Relaxed point defects in Bi2O2S (Pnnm)

Each is one defect in a periodic cell, named by the atoms that it adds and removes. Nearby atoms may have rearranged, and its site needn't be the most stable one. Unless it was free, the lattice is the bulk crystal's, which may come from another functional.

C in place of one Bi atom (Bi31CO32S16, charge +3), loosely relaxed in r2SCAN:
80
Lattice="-7.8404 0 7.6979 -7.8404 0 -7.6979 0 -11.9647 0" pbc="T T T"
O -7.495 -9.203 -6.544
Bi -9.636 -10.144 -5.885
O -8.123 -3.051 -5.807
Bi -6.297 -1.762 -5.843
O -9.418 -8.881 -3.984
S -7.771 -11.952 -3.851
S -11.644 -11.842 -3.895
O -5.706 -8.943 -3.896
O -6.163 -2.979 -3.882
Bi -11.292 -7.676 -3.788
Bi -8.221 -4.195 -3.823
Bi -4.184 -4.152 -3.777
O -10.054 -2.969 -3.841
Bi -7.451 -7.596 -3.68
Bi -13.082 -10.446 -2.102
O -11.382 -9.063 -1.958
S -5.99 -6.003 -2.037
S -2.233 -5.828 -1.97
O -4.202 -2.941 -1.951
Bi -6.269 -1.66 -2.003
Bi -9.338 -10.233 -1.946
Bi -5.562 -10.17 -1.875
O -7.577 -8.851 -1.93
O -3.75 -8.905 -1.917
S -9.719 -6.09 -1.945
O -11.998 -2.878 -1.947
O -8.092 -2.944 -1.949
Bi -2.201 -1.696 -1.883
Bi -10.173 -1.645 -1.924
Bi -1.813 -10.154 -1.73
S -13.777 -6.019 -1.48
Bi -12.056 -4.149 -0.051
S -7.793 -11.841 0.026
S -3.853 -11.767 0.016
C -14.79 -9.155 -0.013
O -13.486 -9.206 -0.033
O -9.423 -8.98 0.041
O -5.692 -8.909 0.045
O -1.996 -8.877 0.033
Bi -0.441 -4.443 -0.015
Bi -8.128 -4.139 -0.026
Bi -4.254 -4.133 -0.012
O -14.004 -3.051 -0.022
O -2.323 -2.986 -0.014
O -9.997 -2.919 -0.015
O -6.177 -2.916 0.009
S -0.271 -0.34 -0.009
S -11.699 -0.016 -0.004
Bi -11.233 -7.718 0.07
Bi -7.54 -7.628 0.093
Bi -3.661 -7.56 0.054
S -13.984 -6.237 0.609
Bi -2.193 -1.699 1.843
Bi -5.549 -10.189 1.91
S -9.891 -6.044 1.854
S -2.213 -5.789 1.933
O -12.025 -2.936 1.895
O -8.112 -2.942 1.933
O -4.199 -2.928 1.938
Bi -10.195 -1.679 1.898
Bi -9.352 -10.239 2.046
O -11.438 -9.007 1.973
O -7.577 -8.876 2.042
O -3.731 -8.911 1.998
Bi -6.283 -1.664 1.985
Bi -13.158 -10.381 2.145
S -6.047 -6.03 2.198
Bi -8.195 -4.199 3.811
Bi -4.19 -4.142 3.771
O -10.097 -2.983 3.827
S -11.705 -11.83 3.891
Bi -11.301 -7.658 3.915
Bi -7.386 -7.675 3.911
O -6.178 -3 3.868
S -7.819 0 3.855
O -5.649 -8.977 3.951
O -9.477 -8.902 4.033
O -8.153 -3.004 5.743
Bi -6.321 -1.752 5.826
O -7.52 -9.162 6.525

C in place of one Bi atom (Bi31CO32S16, atomic moments summing to 0.7 μB), loosely relaxed in r2SCAN:
80
Lattice="-7.8404 0 7.6979 -7.8404 0 -7.6979 0 -11.9647 0" pbc="T T T"
O -7.581 -8.87 -6.033
Bi -6.312 -1.778 -5.851
O -8.123 -3.047 -5.784
S -6.056 -5.705 -5.733
O -9.523 -8.966 -3.917
O -5.624 -8.946 -3.854
Bi -8.176 -4.22 -3.855
Bi -4.322 -4.218 -3.86
S -7.827 -11.937 -3.758
S -11.711 -11.825 -3.829
Bi -11.361 -7.726 -3.8
Bi -7.348 -7.603 -3.775
O -10.033 -2.964 -3.837
O -6.185 -2.966 -3.822
Bi -13.354 -10.259 -2.126
Bi -9.355 -10.242 -2.054
O -3.676 -8.932 -1.976
S -5.969 -6.013 -2.021
Bi -10.161 -1.753 -1.951
Bi -5.527 -10.166 -1.889
O -11.535 -8.959 -1.913
O -7.558 -8.927 -1.919
S -9.8 -6.102 -1.885
O -12.013 -2.972 -1.926
O -8.114 -2.939 -1.901
O -4.197 -2.945 -1.923
Bi -2.242 -1.84 -1.861
Bi -6.259 -1.695 -1.923
Bi -3.471 -7.66 -0.064
S -7.765 -11.867 0.026
O -1.839 -9.059 -0.04
O -9.485 -8.917 0.007
O -5.621 -8.888 -0.003
Bi -11.222 -7.615 -0.019
Bi -7.471 -7.638 0.041
Bi -12.163 -4.249 -0.007
Bi -8.176 -4.204 0.034
O -2.207 -3.083 -0.003
O -13.997 -3.018 0.002
O -10.054 -2.97 0.015
O -6.175 -2.983 -0.004
S -0.11 -0.169 -0.038
S -11.764 -11.932 0.117
S -3.859 -11.846 0.11
O -13.757 -8.821 0.14
Bi -0.363 -4.593 0.1
Bi -4.303 -4.228 0.057
C -14.943 -8.843 0.503
Bi -1.883 -10.27 1.801
S -9.86 -6.006 1.847
Bi -9.361 -10.202 1.886
Bi -5.56 -10.186 1.868
O -11.457 -9.032 1.921
O -7.563 -8.913 1.945
O -3.679 -8.943 1.915
S -5.951 -5.84 1.872
S -2.068 -5.826 1.861
O -12.038 -2.935 1.935
O -8.104 -2.94 1.913
O -4.189 -2.941 1.878
Bi -2.29 -1.81 1.878
Bi -10.174 -1.724 1.918
Bi -6.247 -1.682 1.935
Bi -13.045 -10.501 2.108
O -9.549 -8.919 3.836
O -5.582 -8.906 3.819
Bi -11.371 -7.696 3.829
O -10.058 -3.003 3.842
O -6.16 -2.99 3.821
S -7.727 -0.01 3.822
S -11.717 -11.864 3.881
Bi -4.388 -4.304 3.884
Bi -8.176 -4.237 3.852
Bi -7.518 -7.713 3.991
O -7.551 -9.143 5.599
S -9.835 -5.995 5.702
S -5.891 -5.801 5.688
O -8.116 -3.014 5.734
Bi -9.413 -10.216 5.766
Bi -6.324 -1.742 5.804

C in place of one Bi atom (Bi31CO32S16, charge +2, atomic moments summing to 0.7 μB), loosely relaxed in r2SCAN:
80
Lattice="-7.8404 0 7.6979 -7.8404 0 -7.6979 0 -11.9647 0" pbc="T T T"
O -7.535 -9.136 -6.542
Bi -9.649 -10.177 -5.915
S -6.081 -5.775 -5.864
O -8.14 -3.033 -5.771
Bi -6.334 -1.738 -5.806
O -9.461 -8.92 -4.01
S -7.765 -11.928 -3.866
S -11.673 -11.817 -3.869
O -5.643 -8.942 -3.939
Bi -11.267 -7.659 -3.852
Bi -7.338 -7.594 -3.86
Bi -8.193 -4.219 -3.858
Bi -4.276 -4.192 -3.848
O -10.082 -2.984 -3.82
O -6.182 -2.971 -3.839
Bi -13.09 -10.395 -2.103
S -6.027 -6.008 -2.103
Bi -9.323 -10.225 -2.037
O -7.554 -8.88 -1.974
O -3.74 -8.917 -1.965
S -2.181 -5.876 -1.988
Bi -5.567 -10.187 -1.923
O -11.39 -9.028 -1.95
S -9.873 -6.039 -1.868
O -4.214 -2.968 -1.926
O -12.025 -2.937 -1.9
O -8.108 -2.941 -1.915
Bi -10.174 -1.718 -1.911
Bi -6.258 -1.694 -1.93
Bi -2.231 -1.777 -1.839
S -7.783 -11.85 -0.014
S -3.861 -11.779 -0.01
C -14.814 -9.079 -0.007
O -13.513 -9.057 -0.01
O -9.449 -8.948 -0.007
O -5.67 -8.918 -0.013
O -2.018 -8.93 -0.009
Bi -11.228 -7.685 -0.001
Bi -7.535 -7.663 -0.004
Bi -3.661 -7.6 0.006
Bi -0.141 -4.575 0.014
Bi -12.106 -4.228 0
Bi -8.155 -4.168 0.004
Bi -4.219 -4.166 0.008
O -14.033 -3.069 0.011
O -10.041 -2.977 0.007
O -6.163 -2.958 0.009
O -2.318 -3.029 0.01
S -0.235 -0.338 0
S -11.773 -0.018 0.003
Bi -5.569 -10.186 1.893
O -11.387 -9.032 1.941
S -9.875 -6.037 1.857
O -4.214 -2.967 1.932
O -12.03 -2.935 1.908
O -8.108 -2.94 1.919
Bi -2.234 -1.783 1.874
Bi -10.18 -1.716 1.94
Bi -9.329 -10.218 2.005
O -7.556 -8.876 1.962
O -3.744 -8.914 1.954
S -2.186 -5.875 1.969
Bi -6.265 -1.689 1.971
Bi -13.092 -10.395 2.078
S -6.032 -6.007 2.095
O -10.085 -2.986 3.834
S -7.764 -11.946 3.859
S -11.685 -11.83 3.852
O -5.647 -8.95 3.915
Bi -11.265 -7.662 3.858
Bi -7.337 -7.596 3.859
Bi -8.193 -4.215 3.869
Bi -4.289 -4.194 3.859
O -6.181 -2.969 3.86
O -9.457 -8.924 3.989
O -8.142 -3.031 5.778
Bi -6.347 -1.727 5.843
Bi -9.646 -10.176 5.9
S -6.067 -5.778 5.851
O -7.532 -9.141 6.524

W in place of one Bi atom (Bi31O32S16W, charge +3), loosely relaxed in r2SCAN:
80
Lattice="-7.8404 0 7.6979 -7.8404 0 -7.6979 0 -11.9647 0" pbc="T T T"
S -6.395 -6.322 -6.157
O -7.436 -9.085 -6.028
O -8.212 -3.042 -5.778
Bi -6.361 -1.823 -5.811
Bi -9.275 -10.36 -5.593
S -11.585 -11.771 -3.898
S -7.804 -11.824 -3.924
O -9.401 -8.965 -3.873
Bi -11.222 -7.73 -3.867
O -6.252 -2.999 -3.859
O -5.502 -8.953 -3.826
Bi -7.277 -7.68 -3.773
Bi -8.305 -4.241 -3.822
Bi -4.278 -4.236 -3.763
O -10.17 -2.985 -3.816
Bi -13.106 -10.336 -2.022
S -6.016 -5.965 -2.049
S -2.322 -5.678 -2.011
Bi -9.302 -10.246 -1.894
Bi -5.341 -10.199 -1.867
O -11.383 -8.999 -1.916
O -7.478 -8.997 -1.867
S -9.954 -5.948 -1.906
O -12.105 -2.981 -1.859
O -8.197 -2.98 -1.906
O -4.298 -2.979 -1.93
Bi -6.31 -1.757 -1.881
Bi -10.247 -1.74 -1.879
O -3.476 -8.969 -1.795
Bi -2.363 -1.749 -1.827
O -13.383 -9.051 0.004
O -9.447 -8.925 0.005
O -5.51 -8.864 0.002
W -15.051 -8.093 0.014
O -1.185 -7.985 0.004
Bi -11.28 -7.716 0.01
Bi -7.404 -7.719 0.01
Bi -3.452 -7.608 0.009
Bi -0.452 -4.429 -0.004
Bi -8.272 -4.269 0.005
Bi -4.308 -4.251 0.008
Bi -12.13 -4.24 0.004
O -14.107 -3.134 0.011
O -10.145 -3.039 0.011
O -6.236 -2.991 0.013
O -2.381 -3.048 0.008
S -0.274 -0.274 0.001
S -7.934 -0.064 0.001
S -4.063 -0.149 0
S -11.819 -0.034 0.002
O -3.477 -8.965 1.808
Bi -9.296 -10.243 1.905
Bi -5.346 -10.195 1.872
O -11.38 -9.005 1.93
O -7.476 -8.992 1.882
S -9.963 -5.942 1.919
O -12.109 -2.976 1.872
O -8.197 -2.974 1.92
O -4.297 -2.975 1.944
Bi -6.309 -1.757 1.914
Bi -2.351 -1.762 1.864
Bi -10.257 -1.735 1.912
Bi -13.103 -10.342 2.017
S -2.326 -5.674 2.02
S -6.025 -5.955 2.062
O -5.502 -8.945 3.827
Bi -7.276 -7.669 3.802
Bi -8.305 -4.238 3.824
Bi -4.286 -4.237 3.776
O -10.172 -2.985 3.834
S -11.597 -11.789 3.9
S -7.779 -11.801 3.934
O -9.402 -8.963 3.878
Bi -11.227 -7.734 3.886
O -6.248 -2.998 3.877
Bi -9.258 -10.352 5.606
O -8.21 -3.041 5.786
Bi -6.365 -1.818 5.848
O -7.427 -9.065 6.034
S -6.384 -6.313 6.158

W in place of one Bi atom (Bi31O32S16W, charge +1, atomic moments summing to 1.6 μB), loosely relaxed in r2SCAN:
80
Lattice="-7.8404 0 7.6979 -7.8404 0 -7.6979 0 -11.9647 0" pbc="T T T"
S -6.279 -6.285 -6.071
O -7.469 -9.062 -5.956
O -8.187 -3.026 -5.783
Bi -6.311 -1.816 -5.803
Bi -9.233 -10.351 -5.683
S -11.711 -11.885 -3.876
S -7.84 -11.841 -3.941
O -9.441 -8.99 -3.888
Bi -11.263 -7.75 -3.878
O -6.229 -3.006 -3.862
O -5.533 -8.97 -3.836
Bi -7.331 -7.705 -3.848
Bi -4.246 -4.263 -3.769
Bi -8.279 -4.247 -3.823
O -10.145 -2.982 -3.825
Bi -13.196 -10.307 -1.985
S -5.977 -5.989 -2.028
S -2.302 -5.67 -2.036
Bi -9.333 -10.254 -1.917
Bi -5.387 -10.21 -1.887
O -11.41 -9.008 -1.929
O -7.507 -9.009 -1.889
S -9.943 -5.941 -1.921
O -12.083 -2.988 -1.867
O -8.177 -2.973 -1.915
O -4.272 -2.972 -1.943
Bi -10.241 -1.728 -1.897
Bi -6.275 -1.747 -1.903
Bi -2.355 -1.728 -1.862
O -3.511 -8.963 -1.809
O -13.367 -8.984 0
O -9.474 -8.95 -0.003
O -5.543 -8.875 -0.004
W -15.026 -7.905 0.002
Bi -11.313 -7.732 0.002
Bi -7.428 -7.723 -0.003
O -1.118 -7.724 -0.004
Bi -3.508 -7.607 0.004
Bi -0.446 -4.375 -0.006
Bi -12.101 -4.251 0
Bi -8.249 -4.254 0.001
Bi -4.292 -4.255 -0.003
O -14.078 -3.119 0.003
O -10.126 -3.028 0.006
O -6.218 -2.989 -0.001
O -2.343 -3.023 0.001
S -4.057 -0.161 -0.007
S -0.189 -0.211 0.001
S -11.818 -0.042 0
S -7.908 -0.029 -0.004
O -3.516 -8.96 1.807
Bi -9.326 -10.251 1.905
Bi -5.389 -10.207 1.882
O -11.407 -9.012 1.929
O -7.506 -8.999 1.886
S -9.941 -5.933 1.918
O -12.088 -2.98 1.868
O -8.171 -2.966 1.913
O -4.273 -2.971 1.943
Bi -10.249 -1.72 1.91
Bi -6.272 -1.747 1.915
Bi -2.348 -1.737 1.883
Bi -13.186 -10.314 1.965
S -5.994 -5.976 2.031
S -2.314 -5.667 2.029
O -5.535 -8.968 3.828
Bi -4.255 -4.262 3.761
Bi -8.281 -4.24 3.813
O -10.147 -2.982 3.823
S -11.716 -11.889 3.871
S -7.813 -11.826 3.933
O -9.437 -8.986 3.878
Bi -11.27 -7.753 3.885
Bi -7.335 -7.7 3.853
O -6.224 -3 3.866
Bi -9.23 -10.352 5.667
O -8.184 -3.02 5.784
Bi -6.309 -1.814 5.821
O -7.464 -9.055 5.955
S -6.282 -6.28 6.077

W in place of one Bi atom (Bi31O32S16W, charge +2, atomic moments summing to 0.9 μB), loosely relaxed in r2SCAN:
80
Lattice="-7.8404 0 7.6979 -7.8404 0 -7.6979 0 -11.9647 0" pbc="T T T"
S -6.336 -6.304 -6.085
O -7.449 -9.066 -5.945
O -8.194 -3.03 -5.777
Bi -6.329 -1.822 -5.795
Bi -9.198 -10.348 -5.648
S -11.686 -11.863 -3.868
S -7.851 -11.867 -3.93
O -9.429 -8.995 -3.871
Bi -11.23 -7.746 -3.878
O -6.233 -3.006 -3.852
O -5.505 -8.963 -3.821
Bi -7.302 -7.712 -3.825
Bi -8.29 -4.241 -3.82
O -10.152 -2.979 -3.818
Bi -4.258 -4.252 -3.749
Bi -13.168 -10.309 -1.989
S -5.99 -5.982 -2.032
S -2.328 -5.669 -2.021
Bi -9.324 -10.258 -1.9
Bi -5.353 -10.212 -1.873
O -11.404 -8.999 -1.923
O -7.498 -9.02 -1.871
S -9.945 -5.941 -1.918
O -12.091 -2.991 -1.858
O -8.178 -2.978 -1.903
O -4.278 -2.966 -1.928
Bi -6.287 -1.757 -1.888
Bi -10.248 -1.735 -1.886
O -3.495 -8.967 -1.786
Bi -2.351 -1.731 -1.845
O -13.372 -8.975 0.003
O -9.476 -8.95 0.005
O -5.533 -8.872 0.002
W -15.05 -7.943 0.007
O -1.174 -7.889 0.001
Bi -11.315 -7.731 0.009
Bi -7.434 -7.736 0.006
Bi -3.509 -7.601 0.006
Bi -0.438 -4.411 -0.002
Bi -12.119 -4.251 0.007
Bi -8.26 -4.262 0.007
Bi -4.288 -4.243 0.007
O -14.086 -3.125 0.011
O -10.134 -3.042 0.012
O -6.212 -2.987 0.012
O -2.353 -3.023 0.009
S -4.082 -0.156 -0.002
S -0.215 -0.239 -0.002
S -11.831 -0.036 0.004
S -7.923 -0.05 0.003
O -3.494 -8.964 1.794
Bi -9.316 -10.258 1.905
Bi -5.351 -10.21 1.876
O -11.403 -9.003 1.934
O -7.494 -9.015 1.884
S -9.955 -5.93 1.933
O -12.095 -2.985 1.877
O -8.178 -2.973 1.921
O -4.276 -2.966 1.946
Bi -6.287 -1.758 1.923
Bi -10.257 -1.729 1.919
Bi -2.346 -1.74 1.887
Bi -13.165 -10.315 1.984
S -6.005 -5.966 2.048
S -2.333 -5.665 2.037
O -5.506 -8.958 3.823
Bi -7.304 -7.708 3.841
Bi -4.268 -4.257 3.764
Bi -8.29 -4.239 3.823
O -10.152 -2.977 3.837
S -11.692 -11.872 3.873
S -7.828 -11.849 3.938
O -9.428 -8.992 3.876
Bi -11.236 -7.75 3.895
O -6.23 -3.007 3.872
Bi -9.19 -10.339 5.653
O -8.192 -3.028 5.792
Bi -6.327 -1.821 5.832
O -7.439 -9.057 5.946
S -6.332 -6.297 6.101

W in place of one Bi atom (Bi31O32S16W, charge +4, atomic moments summing to 0.7 μB), loosely relaxed in r2SCAN:
80
Lattice="-7.8404 0 7.6979 -7.8404 0 -7.6979 0 -11.9647 0" pbc="T T T"
O -7.409 -9.087 -5.947
O -8.217 -3.021 -5.771
Bi -6.366 -1.807 -5.821
Bi -9.272 -10.349 -5.607
S -11.561 -11.774 -3.911
S -7.799 -11.824 -3.902
O -9.371 -8.93 -3.871
Bi -11.227 -7.735 -3.871
O -6.248 -3.001 -3.871
O -5.504 -8.959 -3.82
Bi -8.3 -4.227 -3.82
Bi -4.264 -4.212 -3.767
O -10.168 -2.984 -3.821
Bi -7.303 -7.729 -3.737
Bi -13.091 -10.367 -2.052
S -6.028 -5.955 -2.017
S -2.314 -5.701 -1.98
Bi -9.3 -10.244 -1.884
Bi -5.337 -10.217 -1.865
O -11.386 -9.003 -1.924
O -7.48 -8.959 -1.903
S -9.957 -5.956 -1.894
O -12.086 -2.955 -1.87
O -8.194 -2.972 -1.916
O -4.298 -2.969 -1.938
Bi -6.31 -1.752 -1.891
Bi -10.237 -1.709 -1.891
O -3.49 -8.989 -1.829
Bi -2.371 -1.731 -1.837
S -14.292 -6.356 -1.329
O -13.432 -9.148 0.003
O -9.416 -8.912 0.007
O -5.514 -8.871 0.004
O -1.247 -8.377 -0.008
W -15.076 -8.242 0.009
Bi -11.24 -7.714 0.012
Bi -7.362 -7.672 0.013
Bi -3.407 -7.661 0.011
Bi -0.524 -4.379 -0.001
Bi -8.256 -4.253 0.003
Bi -4.327 -4.26 0.004
Bi -12.079 -4.173 0.006
O -14.09 -3.113 0.011
O -10.129 -3.005 0.011
O -6.242 -2.979 0.012
O -2.395 -3.026 0.006
S -0.27 -0.24 0.004
S -4.041 -0.124 -0.001
S -11.773 -0.034 0.005
S -7.898 -0.008 0.003
S -14.283 -6.365 1.339
O -3.489 -8.988 1.842
Bi -9.296 -10.242 1.9
Bi -5.338 -10.218 1.867
O -11.383 -9.008 1.941
O -7.477 -8.957 1.922
S -9.962 -5.951 1.905
O -12.09 -2.95 1.882
O -8.192 -2.968 1.928
O -4.296 -2.969 1.949
Bi -6.309 -1.753 1.926
Bi -10.242 -1.705 1.921
Bi -2.365 -1.741 1.866
S -6.033 -5.953 2.037
S -2.312 -5.705 1.988
Bi -13.088 -10.369 2.052
O -5.5 -8.958 3.823
Bi -7.3 -7.73 3.764
Bi -8.3 -4.227 3.822
Bi -4.27 -4.213 3.775
O -10.17 -2.984 3.838
S -11.582 -11.79 3.912
S -7.789 -11.815 3.913
O -9.374 -8.927 3.881
Bi -11.233 -7.736 3.895
O -6.244 -3.003 3.888
Bi -9.259 -10.342 5.627
O -8.214 -3.021 5.78
Bi -6.37 -1.803 5.857
O -7.398 -9.086 5.956

P in place of one Bi atom (Bi31O32PS16), loosely relaxed in r2SCAN:
80
Lattice="-7.8404 0 7.6979 -7.8404 0 -7.6979 0 -11.9647 0" pbc="T T T"
O -7.547 -9.123 -6.338
Bi -9.488 -10.202 -5.858
O -8.159 -3.047 -5.787
Bi -6.35 -1.771 -5.828
S -5.903 -5.771 -5.707
O -9.451 -8.931 -3.964
S -7.778 -11.879 -3.887
O -5.614 -8.94 -3.946
Bi -4.386 -4.275 -3.914
Bi -8.263 -4.227 -3.863
S -11.728 -11.856 -3.841
Bi -11.288 -7.706 -3.827
Bi -7.312 -7.585 -3.833
O -6.193 -2.981 -3.828
O -10.072 -2.944 -3.839
Bi -13.174 -10.337 -1.991
Bi -9.293 -10.239 -2.009
O -7.531 -8.899 -1.962
O -3.699 -8.944 -1.968
S -5.965 -6.035 -2.041
Bi -5.497 -10.226 -1.938
O -11.401 -9.006 -1.926
S -9.807 -6.012 -1.918
S -2.086 -5.872 -1.926
O -12.043 -2.952 -1.918
O -8.135 -2.95 -1.915
O -4.228 -2.945 -1.862
Bi -2.277 -1.792 -1.859
Bi -10.199 -1.727 -1.924
Bi -6.251 -1.731 -1.908
S -11.823 -11.951 -0.004
S -7.851 -11.868 -0.009
S -3.98 -11.891 -0.005
O -9.442 -8.954 -0.002
O -1.955 -9.02 -0.005
O -5.626 -8.95 -0.003
O -13.433 -8.822 -0.004
P -14.981 -8.298 -0.001
Bi -11.255 -7.695 0.005
Bi -7.487 -7.698 0.008
Bi -3.598 -7.681 0.006
Bi -0.377 -4.643 -0.004
Bi -12.174 -4.264 -0.004
Bi -8.232 -4.196 -0.003
Bi -4.24 -4.189 0.001
O -14.022 -3.062 0.004
O -2.25 -3.108 0.006
O -10.078 -2.972 0.004
O -6.207 -2.996 0.006
S -0.224 -0.309 -0.003
Bi -5.498 -10.228 1.914
O -11.4 -9.006 1.925
S -9.808 -6.009 1.915
S -2.093 -5.865 1.916
O -12.047 -2.95 1.915
O -8.136 -2.945 1.912
O -4.229 -2.941 1.865
Bi -2.276 -1.79 1.877
Bi -10.202 -1.726 1.944
Bi -6.253 -1.726 1.933
Bi -13.178 -10.332 1.976
Bi -9.299 -10.237 1.988
O -7.533 -8.902 1.964
O -3.7 -8.945 1.966
S -5.975 -6.035 2.049
S -11.739 -11.859 3.828
Bi -11.286 -7.705 3.838
O -6.195 -2.982 3.833
O -10.072 -2.945 3.843
S -7.787 -11.89 3.884
O -5.609 -8.943 3.934
Bi -7.308 -7.591 3.85
Bi -4.388 -4.272 3.904
Bi -8.261 -4.227 3.852
O -9.45 -8.933 3.954
S -5.899 -5.772 5.7
Bi -9.484 -10.205 5.846
O -8.162 -3.051 5.784
Bi -6.358 -1.769 5.85
O -7.55 -9.113 6.327

P in place of one Bi atom (Bi31O32PS16, charge +2), loosely relaxed in r2SCAN:
80
Lattice="-7.8404 0 7.6979 -7.8404 0 -7.6979 0 -11.9647 0" pbc="T T T"
O -7.569 -9.062 -6.172
O -8.138 -3.109 -5.856
Bi -6.296 -1.862 -5.885
Bi -9.636 -10.178 -5.726
S -7.775 -11.942 -3.871
O -5.612 -8.988 -3.864
O -9.484 -8.913 -3.902
Bi -8.281 -4.262 -3.871
O -6.186 -3.057 -3.919
O -10.043 -2.951 -3.898
S -11.717 -11.821 -3.809
Bi -7.374 -7.7 -3.772
Bi -4.177 -4.192 -3.813
Bi -11.337 -7.68 -3.69
S -5.992 -6.029 -2.097
Bi -13.097 -10.421 -1.957
S -2.187 -5.805 -2.006
O -12.007 -2.972 -1.978
O -8.133 -2.984 -1.979
O -4.185 -2.94 -1.992
Bi -10.171 -1.731 -1.997
Bi -6.306 -1.72 -2.039
Bi -9.306 -10.286 -1.885
O -11.417 -9.038 -1.891
O -3.677 -8.952 -1.886
O -7.557 -8.934 -1.919
S -9.838 -5.987 -1.911
Bi -2.225 -1.7 -1.914
Bi -5.517 -10.233 -1.814
Bi -1.744 -10.104 -1.626
Bi -12.081 -4.261 -0.184
S -7.772 -11.889 -0.074
S -3.747 -11.788 -0.122
Bi -0.445 -4.539 -0.118
Bi -8.165 -4.21 -0.052
O -14.013 -3.129 -0.052
O -10.073 -3.013 -0.069
O -6.198 -2.973 -0.064
O -2.261 -3.032 -0.071
S -0.163 -0.299 -0.078
S -11.769 -11.961 -0.038
O -9.438 -8.998 0.049
Bi -4.251 -4.151 -0.041
O -13.37 -9.067 0.133
O -5.656 -8.947 0.052
Bi -11.221 -7.743 0.137
Bi -7.517 -7.695 0.05
O -1.999 -8.937 0.169
Bi -3.661 -7.603 0.162
P -14.734 -8.337 0.335
S -14.198 -6.495 1.178
O -12.047 -3.003 1.849
O -8.136 -2.924 1.846
O -4.199 -2.875 1.798
Bi -10.211 -1.759 1.844
Bi -2.196 -1.79 1.812
S -9.857 -6.047 1.882
S -2.216 -5.807 1.873
Bi -6.275 -1.677 1.876
Bi -5.617 -10.158 2.035
O -11.38 -9.055 2.026
O -7.538 -8.878 2.016
S -6.025 -5.999 1.992
O -3.768 -8.92 2.062
Bi -13.113 -10.463 2.159
Bi -9.312 -10.235 2.166
Bi -4.366 -4.252 3.75
O -6.19 -2.958 3.749
S -7.75 -11.957 3.826
Bi -8.174 -4.2 3.771
O -10.096 -2.979 3.768
S -11.613 -11.85 3.853
Bi -11.298 -7.711 3.937
Bi -7.334 -7.526 3.928
O -9.433 -8.907 4.034
O -5.681 -8.939 3.993
S -5.893 -5.721 5.55
O -8.151 -3.027 5.695
Bi -6.355 -1.76 5.809
O -7.59 -8.367 6.692

P in place of one Bi atom (Bi31O32PS16, charge +4), loosely relaxed in r2SCAN:
80
Lattice="-7.8404 0 7.6979 -7.8404 0 -7.6979 0 -11.9647 0" pbc="T T T"
O -7.477 -8.99 -6.075
Bi -6.358 -1.763 -5.807
O -8.194 -2.989 -5.726
Bi -9.342 -10.284 -5.625
S -11.558 -11.815 -3.901
S -7.763 -11.814 -3.849
O -9.384 -8.913 -3.847
O -5.565 -8.907 -3.828
Bi -11.276 -7.726 -3.818
Bi -8.282 -4.15 -3.794
Bi -4.223 -4.161 -3.76
O -10.141 -2.953 -3.802
O -6.208 -3.002 -3.847
Bi -7.37 -7.662 -3.626
Bi -13.15 -10.365 -2.054
Bi -9.31 -10.242 -1.875
Bi -5.385 -10.21 -1.855
O -11.429 -9.004 -1.919
O -3.503 -8.997 -1.862
O -7.508 -8.911 -1.876
S -9.811 -6.05 -1.882
S -5.948 -5.991 -1.947
S -2.192 -5.748 -1.928
O -12.039 -2.931 -1.869
O -8.157 -2.926 -1.894
O -4.264 -2.946 -1.925
Bi -6.286 -1.705 -1.908
Bi -2.363 -1.663 -1.851
Bi -10.226 -1.645 -1.888
S -13.849 -6.129 -1.698
S -3.948 -11.95 -0.007
S -11.753 -11.945 0.002
S -7.804 -11.86 0.007
O -13.758 -9.41 -0.027
O -9.435 -8.902 0.023
O -1.254 -8.9 -0.022
P -15.249 -8.767 -0.025
O -5.494 -8.835 0.026
Bi -3.345 -7.691 0.026
Bi -11.187 -7.638 -0.004
Bi -0.647 -4.344 -0.019
Bi -8.217 -4.179 0.034
Bi -4.34 -4.215 0.032
Bi -12.057 -4.113 -0.005
O -14.032 -3.072 0.042
O -10.101 -2.955 0.025
O -2.417 -2.962 0.011
O -6.212 -2.939 0.029
S -0.228 -0.271 0.007
Bi -7.36 -7.627 0.064
S -14.626 -6.713 0.134
Bi -9.308 -10.24 1.896
Bi -5.393 -10.191 1.876
O -11.47 -8.969 1.931
O -7.492 -8.954 1.93
O -3.495 -8.979 1.902
S -9.935 -6 1.899
S -2.216 -5.739 1.943
O -12.057 -2.921 1.927
Bi -2.338 -1.684 1.903
O -8.164 -2.913 1.951
O -4.254 -2.936 1.97
Bi -10.235 -1.655 1.965
Bi -6.308 -1.686 1.984
Bi -13.192 -10.326 2.057
S -6.007 -5.955 2.076
O -5.533 -8.93 3.839
Bi -7.345 -7.705 3.806
Bi -4.265 -4.155 3.799
S -7.787 -11.869 3.877
S -11.635 -11.827 3.929
O -9.427 -8.953 3.872
Bi -11.27 -7.743 3.871
Bi -8.239 -4.187 3.85
O -10.147 -2.962 3.852
O -6.202 -2.987 3.892
Bi -9.376 -10.3 5.666
O -8.21 -2.964 5.754
Bi -6.394 -1.747 5.891
O -7.486 -9.013 6.028
